Relaxed crystal structures

Ra2AcBiO6 (R-3), relaxed in r2SCAN:
{"group": "R-3", "cell": {"a": 6.406, "c": 15.438}, "sites": [["Ra", "6c", 0, 0, 0.2524], ["Ac", "3a", 0, 0, 0], ["Bi", "3b", 0, 0, 0.5], ["O", "18f", 0.2354, 0.3606, 0.0877]]}

Ra2AcBiO6 (C2/m), relaxed in r2SCAN:
{"group": "I2/m", "cell": {"a": 6.418, "b": 6.346, "c": 8.979, "beta": 90.64}, "sites": [["Ra", "4i", 0.5061, 0, 0.2476], ["Ac", "2a", 0, 0, 0], ["Bi", "2c", 0.5, 0.5, 0], ["O", "4i", 0.0654, 0, 0.269], ["O", "8j", 0.2701, 0.2649, -0.0363]]}

Ra2LaBiO6 (R-3), relaxed in PBEsol:
{"group": "R-3", "cell": {"a": 6.276, "c": 15.197}, "sites": [["Ra", "6c", 0, 0, 0.2512], ["La", "3a", 0, 0, 0], ["Bi", "3b", 0, 0, 0.5], ["O", "18f", 0.2234, 0.3523, 0.0866]]}

Ra2LaBiO6 (C2/m), relaxed in r2SCAN:
{"group": "I2/m", "cell": {"a": 6.32, "b": 6.28, "c": 8.877, "beta": 90.2}, "sites": [["Ra", "4i", 0.5024, 0, 0.2489], ["La", "2a", 0, 0, 0], ["Bi", "2c", 0.5, 0.5, 0], ["O", "4i", 0.0485, 0, 0.2643], ["O", "8j", 0.2651, 0.2626, -0.0255]]}

Ra2LaBiO6 (R3), relaxed in r2SCAN:
{"group": "R3", "cell": {"a": 6.541, "c": 15.195}, "sites": [["Ra", "3a", 0, 0, 0], ["Ra", "3a", 0, 0, 0.2579], ["La", "3a", 0, 0, 0.7157], ["Bi", "3a", 0, 0, 0.498], ["O", "9b", 0.3421, 0.3999, 0.0865], ["O", "9b", -0.2951, -0.4019, -0.0779]]}
